Relaxed structures from a DFT study of interstitial H near the interface of SiO2 on Si0.5Ge0.5(001) strained to Si

They can include metastable forms and reference structures, such as a clean host or a free molecule. Learned potentials proposed many of the starting structures, and made any amorphous part.

A periodic cell (Ge88H13O138Si178, charge +1), relaxed in HSE06:
417
Lattice="10.8886 10.8886 0 -10.8886 10.8886 0 0.5626 0.159 30.5215" pbc="T T T"
O -8.02 8.152 0.152
O 2.867 8.154 0.151
O -2.511 2.665 0.272
O -2.512 13.552 0.273
Si 1.7 7.074 0.592
Si -6.943 9.308 0.63
Si 3.941 9.311 0.632
Si -6.483 15.04 0.626
Si 4.404 15.038 0.625
Si 1.703 17.96 0.592
Si -1.742 9.098 0.745
Si -9.561 12.097 0.701
Si 1.324 12.098 0.702
Si -1.741 19.987 0.745
Si -1.438 3.776 0.849
Si -3.376 7.332 0.773
Si -3.599 12.417 0.767
Si 7.29 12.419 0.766
Si -1.438 14.662 0.849
Si -3.376 18.221 0.774
Si 2.818 5.398 1.876
Ge -5.258 8.213 1.943
Ge 5.627 8.213 1.941
Si 2.82 16.286 1.877
Si -2.569 5.485 2.014
Ge 0.136 8.217 1.964
Si -8.068 10.861 2.007
Si 2.811 10.858 2.012
Ge -5.176 13.666 2.04
Ge 5.716 13.67 2.04
Si -2.572 16.371 2.013
Ge 0.139 19.107 1.962
Si -2.597 10.811 2.12
Si 8.295 10.813 2.119
Ge 0.127 2.622 2.164
Ge 0.124 13.508 2.167
Ge -6.671 6.762 3.312
Ge 4.214 6.762 3.313
Si 1.548 4.073 3.386
Ge -1.171 6.786 3.438
Si -9.382 9.531 3.418
Si 1.49 9.535 3.427
Ge -6.672 12.27 3.364
Ge 4.214 12.272 3.355
Si 1.549 14.959 3.384
Ge -1.166 17.668 3.432
Si -3.872 4.143 3.464
Si -4.002 9.543 3.477
Si 6.89 9.54 3.471
Si -3.871 15.024 3.463
Ge -1.255 12.149 3.555
Ge 9.638 12.151 3.554
Si -8.003 8.166 4.748
Si 2.872 8.162 4.747
Si -2.561 2.761 4.847
Ge 0.185 5.383 4.843
Si -2.582 8.187 4.798
Ge 5.54 10.89 4.849
Si -8.001 13.649 4.797
Si 2.89 13.645 4.794
Ge -5.328 16.304 4.82
Ge 0.188 16.269 4.843
Ge 5.569 16.318 4.828
Si -2.577 19.072 4.789
Ge 0.149 10.795 4.922
Ge -5.348 10.89 4.862
Si -2.568 13.639 4.851
Ge 0.177 21.693 4.905
Si -1.221 4.066 6.248
Ge -3.911 6.815 6.226
Ge 1.572 6.799 6.219
Si -6.727 9.511 6.212
Si 4.155 9.516 6.194
Ge -9.333 12.259 6.231
Ge -3.921 12.268 6.246
Ge 1.548 12.257 6.221
Ge 6.967 12.269 6.228
Si -1.216 14.943 6.241
Si -6.692 14.972 6.236
Si 4.2 14.973 6.226
Ge -3.897 17.679 6.207
Ge 1.588 17.68 6.21
Si -1.237 20.36 6.236
Si -1.279 9.485 6.269
Si -2.574 5.406 7.619
Ge -5.313 8.21 7.629
Ge 0.141 8.157 7.631
Ge 5.535 8.161 7.59
Si -8.034 10.846 7.631
Si 2.831 10.825 7.621
Si 8.359 10.884 7.592
Ge -5.304 13.652 7.647
Ge 5.611 13.673 7.636
Si -2.571 16.273 7.618
Ge 0.167 19.043 7.626
Ge 0.155 2.74 7.659
Si 2.874 5.413 7.652
Si -2.594 10.858 7.651
Ge 0.156 13.619 7.661
Si 2.888 16.301 7.653
Si 7.149 9.341 8.848
Ge -1.24 6.768 9.038
Si -3.94 9.54 9.05
Si 1.498 9.515 9.04
Ge -6.702 12.246 9.018
Ge 4.141 12.293 8.953
Si -3.898 14.967 9.047
Si 1.551 14.958 9.043
Ge -1.19 17.611 9.013
Si 1.521 20.404 9.034
Si 1.547 4.071 9.053
Ge 4.199 6.797 9.083
Ge -1.258 12.239 9.07
Ge 9.644 12.24 9.082
Si 6.99 14.99 9.054
Ge 4.207 17.703 9.066
H 6.445 10.196 9.961
Si -2.595 8.167 10.4
Ge -5.328 10.891 10.448
Si -8.004 13.627 10.448
Si -2.523 18.984 10.407
Ge 0.15 5.382 10.452
Si 2.829 8.203 10.454
Ge 0.135 10.838 10.472
Si -2.59 13.64 10.48
Si 2.872 13.641 10.463
Si 8.299 13.654 10.473
Ge -5.274 16.289 10.465
Ge 0.174 16.252 10.466
Ge 5.613 16.313 10.47
Si 2.85 19.097 10.46
Ge 0.156 21.724 10.467
Ge 5.291 11.164 10.706
Si -1.296 9.483 11.814
Si 9.604 9.489 11.803
Si -6.723 9.579 11.85
Si -1.227 4.074 11.882
Si 4.221 4.067 11.859
Ge -3.88 6.813 11.878
Ge 1.535 6.769 11.865
Si 4.087 9.543 11.926
Ge -9.321 12.237 11.855
Ge 1.55 12.235 11.859
Ge -3.976 12.287 11.887
Si -1.232 14.958 11.879
Si 4.222 14.976 11.863
Ge -3.885 17.685 11.867
Ge 1.542 17.67 11.861
Ge 6.94 12.374 11.974
Ge 0.059 8.12 13.216
Ge -5.316 8.246 13.196
Ge 5.588 8.241 13.2
Si -2.663 10.801 13.18
Si 8.223 10.789 13.181
Ge 0.061 19.011 13.217
Ge 0.176 2.721 13.251
Si -2.546 5.416 13.294
Si 2.92 5.401 13.259
Si -8.02 10.886 13.327
Ge 0.168 13.615 13.261
Si -2.545 16.3 13.295
Si 2.915 16.303 13.268
Si 2.822 10.899 13.376
Ge -5.338 13.682 13.378
Ge 5.53 13.74 13.434
Ge -1.285 12.137 14.51
Ge 9.609 12.137 14.502
Si 1.59 4.061 14.643
Ge 4.263 6.848 14.627
Si 1.434 9.439 14.585
Si 1.589 14.954 14.644
Ge 4.264 17.746 14.634
Si 1.461 20.338 14.556
Si -3.981 9.537 14.662
Si 6.907 9.538 14.672
Si -3.876 15.034 14.739
Ge -1.253 6.782 14.768
Ge -6.725 12.284 14.831
Si 7.022 15.066 14.771
Ge -1.254 17.672 14.766
Ge 4.156 12.29 14.854
Si 0.037 10.73 15.884
Si 0.05 21.612 15.866
Si 2.802 8.168 15.976
Si -2.521 13.547 15.961
Si 8.372 13.547 15.958
Si 2.797 19.063 15.976
Ge 0.247 5.378 16.074
Ge -5.07 5.739 16.142
Ge 5.821 5.718 16.122
Si -2.64 8.241 16.083
Si 8.249 8.236 16.085
Ge 0.245 16.27 16.076
Si 3.008 2.993 16.223
Ge -5.272 10.88 16.174
Ge 5.616 10.882 16.184
Si 3.002 13.894 16.234
O 1.077 0.889 16.577
O 1.078 11.781 16.583
Si -0.808 3.608 17.23
Si -0.815 14.502 17.231
Si 4.228 4.603 17.354
Si 1.827 6.573 17.386
Si -6.91 9.606 17.366
Si 3.978 9.6 17.37
Si -1.466 9.756 17.371
Si 9.431 9.755 17.361
Si -3.581 12.056 17.416
Si 7.316 12.06 17.415
Si 4.229 15.5 17.363
Si 1.825 17.468 17.388
Si 0.8 2.004 17.72
O 2.291 2.656 17.71
Si 0.794 12.899 17.723
O 2.282 13.556 17.718
Ge -3.942 7.197 17.798
Ge 6.941 7.183 17.788
O 3.066 5.635 17.9
O -2.486 10.934 17.908
O 8.415 10.938 17.897
O 3.064 16.53 17.906
H -7.824 10.569 18.037
H 3.062 10.564 18.036
H -1.25 4.016 18.574
O -5.87 14.864 18.626
H -1.25 14.913 18.576
O 5.016 14.861 18.632
O 1.1 7.208 18.692
O -0.905 8.948 18.68
O -4.083 12.91 18.707
O 6.81 12.911 18.707
O 1.098 18.097 18.696
O -0.9 19.84 18.674
Si -5.554 8.566 18.908
Si 5.337 8.558 18.907
O 0.321 1.221 19.048
O 0.315 12.115 19.049
O -3.342 4.482 19.414
Si -0.25 7.67 19.439
Si -4.566 14.297 19.383
Si 6.325 14.297 19.384
O -3.342 15.368 19.418
Si -0.252 18.562 19.439
O -1.286 6.413 19.473
O -1.291 17.307 19.473
Si -2.864 6.025 19.666
O -4.961 9.862 19.736
O 5.935 9.855 19.734
Si -2.867 16.913 19.665
O -6.126 7.539 20.055
O 4.767 7.534 20.057
Si 0.047 1.253 20.637
Si 0.046 12.142 20.638
O 0.173 8.155 20.918
O -5.038 13.998 20.878
O 5.858 13.996 20.881
O 0.17 19.047 20.917
O -1.539 12.088 21.012
O 9.35 12.085 21.009
O 0.686 2.623 21.165
Si -5.239 10.419 21.237
Si 5.652 10.416 21.234
O -10.172 10.793 21.246
O 0.715 10.791 21.243
O 0.69 13.509 21.167
O -3.133 17.209 21.247
O -3.127 6.315 21.25
O -6.233 11.685 21.298
O 4.661 11.684 21.291
O -7.62 13.869 21.522
O 3.274 13.867 21.521
Si -6.306 7.681 21.664
Si 4.583 7.68 21.666
Si -6.166 13.239 21.743
Si 4.728 13.236 21.742
O -3.833 10.902 21.836
O 7.057 10.899 21.834
O 1.607 4.98 21.914
Si 0.058 9.451 21.876
O 1.61 15.866 21.915
Si 0.06 20.341 21.879
O 3.062 7.276 22.015
O 3.062 18.165 22.016
Si 1.793 3.361 22.07
O -5.938 9.21 22.066
O 4.95 9.21 22.063
O -1.522 9.721 22.119
O 9.369 9.723 22.125
Si -2.28 11.148 22.117
Si 8.609 11.149 22.117
Si 1.798 14.248 22.07
O -5.336 6.693 22.484
O 5.551 6.696 22.491
Si -3.848 6.113 22.693
Si -3.848 17.004 22.693
Si 2.344 6.085 22.837
Si 2.345 16.972 22.837
O -3.894 4.558 23.153
O -3.892 15.448 23.15
O 0.791 9.17 23.276
O -5.663 13.421 23.27
O 5.229 13.415 23.27
O 0.795 20.058 23.276
O 1.523 2.833 23.567
O 3.484 5.258 23.63
O -2.14 11.839 23.561
O 8.746 11.843 23.559
O 1.531 13.717 23.567
O 3.485 16.147 23.631
O 1.351 6.708 23.937
O -3.139 6.959 23.876
O 1.349 17.594 23.937
O -3.136 17.848 23.875
Si -4.672 14.39 24.108
Si 6.216 14.387 24.109
H 1.965 3.242 24.315
H 1.971 14.128 24.315
Si 0.683 8.08 24.457
Si 0.684 18.967 24.457
O -0.845 7.766 24.786
O -0.844 18.658 24.786
O -3.667 13.45 24.947
Si -2.785 12.097 25.008
Si 8.105 12.097 25.009
O 7.221 13.449 24.951
Si 3.931 5.117 25.163
Si -2.279 7.225 25.218
O -5.544 15.24 25.172
O 5.342 15.235 25.174
Si 3.931 16.004 25.165
Si -2.277 18.115 25.218
O -3.689 10.808 25.438
O 7.203 10.808 25.44
O 2.753 4.21 25.819
O 4.064 6.566 25.844
O 1.395 8.646 25.771
O 2.752 15.098 25.819
O 4.065 17.452 25.847
O 1.397 19.531 25.772
O -2.132 5.825 26.033
O -1.556 12.334 26.029
O 9.337 12.334 26.026
O -2.128 16.714 26.032
O -2.924 8.369 26.175
O 7.965 8.368 26.175
O -5.437 8.827 26.22
O 5.452 8.828 26.217
Si -3.996 9.556 26.426
Si 6.893 9.556 26.427
H -8.038 10.618 26.391
H 2.85 10.62 26.389
O 0.787 2.67 26.672
O 0.786 13.556 26.672
Si -6.327 7.661 26.926
Si 4.561 7.662 26.924
Si -8.722 9.444 26.941
Si 2.166 9.446 26.94
Si -0.709 2.231 27.147
Si 2.058 3.556 27.12
Si -0.711 13.119 27.148
Si 2.057 14.443 27.12
O -1.493 3.614 27.494
Si -1.884 5.192 27.5
O -1.493 14.504 27.495
Si -1.883 16.082 27.5
O -7.621 8.401 27.558
O 3.267 8.403 27.556
O -7.728 13.512 27.836
O 3.161 13.511 27.836
O -3.965 10.175 27.93
O 6.92 10.172 27.932
O -5.556 15.048 27.931
O 5.333 15.049 27.931
O -5.457 6.841 28.031
O 5.43 6.841 28.029
O 1.645 4.755 28.107
O 1.105 9.945 28.061
O 1.644 15.641 28.107
O 1.104 20.832 28.06
O -0.669 6.032 28.2
O -0.669 16.921 28.202
O -3.251 5.366 28.339
O -5.478 12.355 28.285
O 5.412 12.354 28.281
O -3.252 16.257 28.337
O -0.522 12.065 28.373
O 10.368 12.064 28.371
Si -6.288 13.727 28.529
Si 4.601 13.726 28.526
Si -4.835 16.348 28.6
Si 6.054 16.347 28.601
Si -4.708 11.122 29.007
Si 6.179 11.123 29.008
Si 0.608 5.527 29.064
Si 0.142 10.754 29.072
Si 11.031 10.754 29.071
Si 0.608 16.414 29.065
O -0.965 9.736 29.691
O 9.923 9.737 29.692
O 1.438 6.708 29.79
O -5.769 10.216 29.833
O 5.117 10.222 29.837
O 1.44 17.594 29.791
H -3.106 7.244 29.868
H -3.107 18.135 29.869
O -3.617 11.791 29.986
O 7.271 11.793 29.985
O 0.03 4.482 30.139
O 4.423 14.048 30.106
O -6.469 14.052 30.107
O 0.03 15.369 30.14
H 2.492 2.244 30.223
O 5.785 5.388 30.206
H 2.487 13.135 30.224
O 5.785 16.275 30.206
O -9.933 11.206 30.391
O 0.954 11.205 30.392

A periodic cell (Ge88H13O138Si178, net moment 1 μB), relaxed in HSE06:
417
Lattice="10.8886 10.8886 0 -10.8886 10.8886 0 0.5626 0.159 30.5215" pbc="T T T"
O -8.012 8.146 0.145
O 2.87 8.15 0.146
O -2.509 2.662 0.27
O -2.503 13.543 0.265
Si 1.705 7.069 0.593
Si -6.933 9.301 0.625
Si 3.945 9.305 0.635
Si -6.482 15.034 0.624
Si 4.412 15.036 0.629
Si 1.711 17.955 0.592
Si -1.735 9.093 0.748
Si -9.556 12.098 0.697
Si 1.332 12.094 0.708
Si -1.736 19.982 0.744
Si -3.37 7.328 0.776
Si -3.59 12.407 0.76
Si 7.294 12.415 0.769
Si -1.43 14.653 0.845
Si -3.372 18.217 0.772
Si -1.435 3.771 0.851
Si 2.822 5.394 1.876
Ge -5.254 8.207 1.946
Ge 5.632 8.208 1.942
Si 2.827 16.281 1.88
Si -2.566 5.48 2.018
Ge 0.142 8.213 1.967
Si -8.054 10.86 1.992
Si 2.817 10.853 2.017
Ge -5.17 13.653 2.026
Ge 5.719 13.665 2.044
Si -2.563 16.364 2.006
Ge 0.146 19.101 1.958
Si -2.589 10.807 2.122
Si 8.301 10.808 2.119
Ge 0.131 2.617 2.163
Ge 0.129 13.504 2.17
Ge -6.663 6.753 3.319
Ge 4.218 6.756 3.313
Si 1.551 4.069 3.386
Ge -1.167 6.782 3.441
Si -9.363 9.528 3.4
Si 1.497 9.528 3.432
Ge -6.667 12.267 3.361
Ge 4.221 12.264 3.364
Si -3.864 15.008 3.446
Si 1.556 14.954 3.389
Ge -1.161 17.664 3.428
Si -3.866 4.137 3.469
Si -3.997 9.539 3.478
Si 6.897 9.535 3.472
Ge -1.248 12.143 3.56
Ge 9.647 12.144 3.556
Si -7.998 8.162 4.746
Si -2.557 2.752 4.848
Ge 0.19 5.38 4.847
Si -2.579 8.183 4.802
Si 2.881 8.16 4.751
Si -7.997 13.645 4.796
Si 2.895 13.638 4.801
Ge -5.318 16.283 4.801
Ge 0.192 16.267 4.844
Ge 5.573 16.306 4.837
Si -2.571 19.065 4.788
Ge 0.159 10.792 4.93
Ge -5.344 10.887 4.862
Ge 5.549 10.883 4.857
Si -2.563 13.636 4.85
Ge 0.198 21.678 4.889
Si -1.219 4.06 6.249
Ge -3.907 6.81 6.23
Ge 1.578 6.798 6.221
Si -6.725 9.508 6.212
Si 4.166 9.507 6.205
Ge 1.56 12.249 6.233
Ge -9.331 12.254 6.225
Ge -3.919 12.267 6.248
Ge 6.977 12.262 6.237
Si -1.213 14.941 6.244
Si -6.688 14.971 6.231
Si 4.207 14.96 6.239
Ge -3.898 17.658 6.187
Ge 1.591 17.68 6.213
Si -1.22 20.359 6.221
Si -1.274 9.482 6.273
Si -2.574 5.398 7.624
Ge 5.57 8.145 7.566
Ge -5.313 8.206 7.631
Ge 0.147 8.157 7.636
Si -8.034 10.845 7.63
Si 2.853 10.826 7.635
Si 8.382 10.863 7.568
Ge -5.302 13.654 7.648
Si -2.568 16.276 7.616
Ge 0.164 19.039 7.627
Ge 0.159 2.733 7.66
Si 2.884 5.417 7.654
Si -2.592 10.857 7.653
Ge 0.161 13.618 7.663
Ge 5.606 13.647 7.652
Si 2.886 16.295 7.654
Si 7.185 9.326 8.795
Si 1.55 4.072 9.049
Ge -1.239 6.765 9.04
Si 1.506 9.516 9.043
Ge -6.703 12.247 9.017
Ge 4.136 12.292 8.996
Si -3.897 14.971 9.046
Ge -1.2 17.618 9.023
Si 1.519 20.402 9.032
Ge 4.209 6.816 9.073
Si -3.939 9.539 9.05
Ge -1.256 12.239 9.072
Ge 9.633 12.237 9.071
Si 1.545 14.963 9.051
Si 6.988 14.979 9.056
Ge 4.205 17.699 9.067
H 6.33 10.212 9.805
Si -2.595 8.165 10.402
Ge -5.33 10.891 10.448
Si -8.005 13.63 10.448
Si -2.535 19 10.386
Ge 0.151 5.38 10.456
Si 2.839 8.211 10.461
Ge 0.138 10.838 10.475
Si -2.591 13.643 10.479
Si 2.862 13.645 10.461
Si 8.291 13.642 10.478
Ge -5.274 16.3 10.461
Ge 0.167 16.257 10.461
Ge 5.609 16.305 10.471
Si 2.847 19.096 10.459
Ge 0.147 21.725 10.461
Ge 5.268 11.168 10.753
Si -1.296 9.484 11.815
Si 9.589 9.492 11.797
Si -6.727 9.579 11.85
Ge -9.329 12.237 11.85
Si -1.235 4.07 11.879
Si 4.221 4.075 11.855
Ge -3.885 6.809 11.877
Ge 1.537 6.775 11.862
Si 4.066 9.569 11.944
Ge 1.551 12.237 11.864
Ge -3.977 12.29 11.885
Si -1.236 14.964 11.88
Si 4.216 14.969 11.865
Ge -3.887 17.705 11.86
Ge 1.538 17.669 11.859
Ge 6.917 12.375 11.977
Ge 0.058 8.121 13.219
Ge -5.319 8.245 13.196
Ge 5.571 8.249 13.192
Si -2.666 10.802 13.181
Si 8.215 10.798 13.176
Ge 0.054 19.018 13.207
Ge 0.17 2.721 13.251
Si -2.553 5.413 13.296
Si 2.916 5.406 13.26
Si -8.027 10.888 13.324
Ge 0.16 13.615 13.26
Si -2.555 16.31 13.288
Si 2.912 16.304 13.265
Si 2.8 10.894 13.392
Ge -5.342 13.686 13.374
Ge 5.531 13.743 13.438
Ge -1.293 12.14 14.515
Ge 9.601 12.139 14.503
Si 1.585 4.064 14.641
Ge 4.255 6.858 14.628
Si 1.412 9.445 14.604
Si 1.584 14.956 14.641
Ge 4.258 17.749 14.636
Si 1.453 20.34 14.553
Si -3.986 9.539 14.662
Si 6.898 9.541 14.664
Si -3.882 15.04 14.736
Ge -1.26 6.784 14.767
Ge -6.732 12.289 14.827
Si 7.011 15.073 14.779
Ge -1.259 17.678 14.759
Ge 4.148 12.294 14.851
Si 0.017 10.733 15.899
Si 10.932 10.727 15.864
Si 2.791 8.172 15.98
Si -2.532 13.551 15.963
Si 8.366 13.552 15.96
Si 2.791 19.068 15.975
Ge 0.241 5.38 16.073
Ge -5.074 5.748 16.147
Ge 5.809 5.721 16.121
Si -2.641 8.247 16.085
Si 8.242 8.242 16.08
Ge 0.239 16.274 16.07
Si 3.004 2.998 16.222
Ge -5.28 10.884 16.171
Ge 5.61 10.885 16.18
Si 2.999 13.898 16.233
O 1.075 0.884 16.583
O 1.066 11.782 16.592
Si -0.812 3.609 17.231
Si -0.824 14.509 17.228
Si 4.219 4.61 17.358
Si 1.819 6.578 17.387
Si -6.916 9.609 17.367
Si 3.975 9.602 17.371
Si -1.483 9.766 17.384
Si 9.423 9.758 17.358
Si -3.595 12.062 17.418
Si 7.309 12.062 17.412
Si 4.221 15.506 17.362
Si 1.818 17.471 17.384
Si 0.797 2.006 17.718
O 2.288 2.657 17.711
Si 0.786 12.908 17.722
O 2.275 13.564 17.719
Ge -3.947 7.207 17.799
Ge 6.937 7.184 17.782
O 3.055 5.638 17.909
O -2.51 10.937 17.926
O 8.41 10.942 17.9
O 3.056 16.535 17.909
H -7.826 10.571 18.046
H 3.063 10.562 18.05
H -1.247 4.015 18.578
O -5.883 14.875 18.637
H -1.258 14.921 18.574
O 5.006 14.865 18.635
O 1.089 7.216 18.693
O -0.922 8.955 18.694
O -4.101 12.916 18.711
O 6.802 12.912 18.708
O 1.09 18.1 18.695
O -0.909 19.845 18.676
Si -5.557 8.572 18.909
Si 5.336 8.557 18.904
O 0.322 1.226 19.051
O 0.311 12.128 19.054
O -3.35 4.484 19.414
Si -0.261 7.673 19.44
Si -4.579 14.303 19.386
Si 6.317 14.3 19.379
O -3.352 15.371 19.429
Si -0.26 18.565 19.435
O -1.292 6.413 19.477
O -1.297 17.31 19.478
Si -2.873 6.029 19.661
O -4.969 9.868 19.746
O 5.935 9.851 19.738
Si -2.876 16.918 19.663
O -6.126 7.545 20.061
O 4.77 7.533 20.06
Si 0.042 1.254 20.636
Si 0.038 12.145 20.64
O 0.164 8.154 20.922
O -5.05 14 20.884
O 5.851 13.998 20.88
O 0.166 19.049 20.916
O -1.547 12.087 21.011
O 9.344 12.082 21.007
O 0.675 2.624 21.174
O -3.133 6.318 21.248
Si -5.245 10.419 21.246
Si 5.65 10.414 21.234
O -10.176 10.796 21.25
O 0.707 10.792 21.244
O 0.68 13.509 21.183
O -6.24 11.684 21.314
O 4.66 11.682 21.294
O -3.137 17.214 21.25
O 3.258 2.976 21.534
O 3.267 13.861 21.526
Si -6.306 7.681 21.668
Si 4.584 7.679 21.666
Si 4.725 13.236 21.741
O -3.839 10.904 21.848
O 7.054 10.896 21.841
Si -6.173 13.24 21.751
O 1.601 4.981 21.916
Si 0.053 9.452 21.878
O 1.609 15.865 21.917
Si 0.058 20.341 21.878
O 3.061 7.275 22.015
O 3.061 18.166 22.02
Si 1.783 3.362 22.076
O -5.939 9.209 22.078
O 4.947 9.21 22.067
O -1.526 9.724 22.129
O 9.368 9.723 22.131
Si 8.606 11.148 22.117
Si -2.285 11.151 22.12
Si 1.794 14.246 22.077
O -5.339 6.692 22.49
O 5.549 6.696 22.497
Si -3.85 6.112 22.69
Si -3.849 17.005 22.694
Si 2.343 6.084 22.835
Si 2.344 16.972 22.838
O -3.891 4.556 23.151
O -3.892 15.448 23.153
O 0.791 9.172 23.275
O -5.668 13.424 23.277
O 5.228 13.416 23.269
O 0.797 20.056 23.274
O 1.509 2.84 23.576
O 3.482 5.254 23.627
O 8.746 11.846 23.557
O -2.139 11.85 23.559
O 1.531 13.723 23.577
O 3.485 16.145 23.631
O 1.354 6.708 23.938
O -3.137 6.956 23.872
O 1.348 17.591 23.938
O -3.136 17.847 23.878
Si -4.673 14.392 24.11
Si 6.218 14.387 24.107
H 1.954 3.249 24.322
H 1.977 14.134 24.321
Si 0.685 8.081 24.455
Si 0.686 18.968 24.456
O -0.843 7.764 24.782
O -0.844 18.663 24.785
Si -2.786 12.098 25.007
Si 8.106 12.097 25.008
O -3.671 13.45 24.952
O 7.221 13.448 24.951
Si 3.929 5.119 25.16
Si -2.276 7.221 25.214
O -5.544 15.246 25.174
O 5.346 15.238 25.171
Si 3.932 16 25.163
Si -2.275 18.115 25.219
O -3.687 10.804 25.425
O 7.207 10.806 25.439
O 2.752 4.214 25.818
O 4.061 6.571 25.835
O 1.396 8.647 25.769
O 2.757 15.086 25.814
O 4.061 17.448 25.848
O 1.402 19.531 25.769
O -2.126 5.821 26.027
O -1.558 12.332 26.029
O 9.34 12.333 26.022
O -2.119 16.715 26.032
O -2.92 8.366 26.168
O 7.967 8.367 26.178
O -5.434 8.821 26.21
O 5.454 8.826 26.215
Si -3.993 9.553 26.416
Si 6.895 9.555 26.428
H -8.034 10.618 26.386
H 2.853 10.619 26.386
O 0.791 2.667 26.669
O 0.79 13.548 26.669
Si -6.324 7.658 26.923
Si 4.563 7.66 26.92
Si -8.718 9.444 26.939
Si 2.168 9.446 26.939
Si -0.706 2.228 27.145
Si 2.062 3.552 27.119
Si -0.708 13.115 27.148
Si 2.06 14.437 27.117
O -1.49 3.611 27.488
Si -1.879 5.19 27.496
O -1.487 14.502 27.49
Si -1.878 16.08 27.501
O -7.616 8.403 27.554
O 3.27 8.402 27.553
O -7.72 13.504 27.823
O 3.164 13.51 27.837
O -3.958 10.174 27.916
O 6.921 10.172 27.932
O -5.549 15.041 27.924
O 5.337 15.046 27.927
O -5.453 6.838 28.025
O 5.431 6.833 28.02
O 1.651 4.746 28.111
O 1.107 9.945 28.056
O 1.643 15.643 28.092
O 1.108 20.832 28.055
O -0.66 6.029 28.19
O -0.667 16.919 28.206
O -3.247 5.365 28.331
O -5.473 12.348 28.285
O 5.413 12.352 28.279
O -3.25 16.253 28.33
O -0.52 12.06 28.37
O 10.371 12.061 28.367
Si -6.284 13.721 28.524
Si 4.605 13.725 28.528
Si -4.833 16.341 28.596
Si 6.059 16.343 28.6
Si -4.698 11.114 29.002
Si 6.18 11.121 29.011
Si 0.611 5.523 29.064
Si 0.146 10.752 29.074
Si 11.034 10.751 29.071
Si 0.614 16.408 29.065
O -0.958 9.733 29.692
O 9.927 9.733 29.687
O 1.441 6.705 29.787
O -5.753 10.198 29.821
O 5.117 10.22 29.837
O 1.451 17.584 29.787
H -3.1 7.242 29.87
H -3.103 18.134 29.866
O -3.601 11.78 29.973
O 7.273 11.794 29.984
O 0.024 4.481 30.134
O -6.472 14.05 30.099
O 4.429 14.049 30.105
O 0.041 15.353 30.131
H 2.482 2.246 30.211
H 2.501 13.131 30.234
O -5.103 16.271 30.199
O 5.791 16.272 30.203
O -9.928 11.204 30.386
O 0.964 11.207 30.386
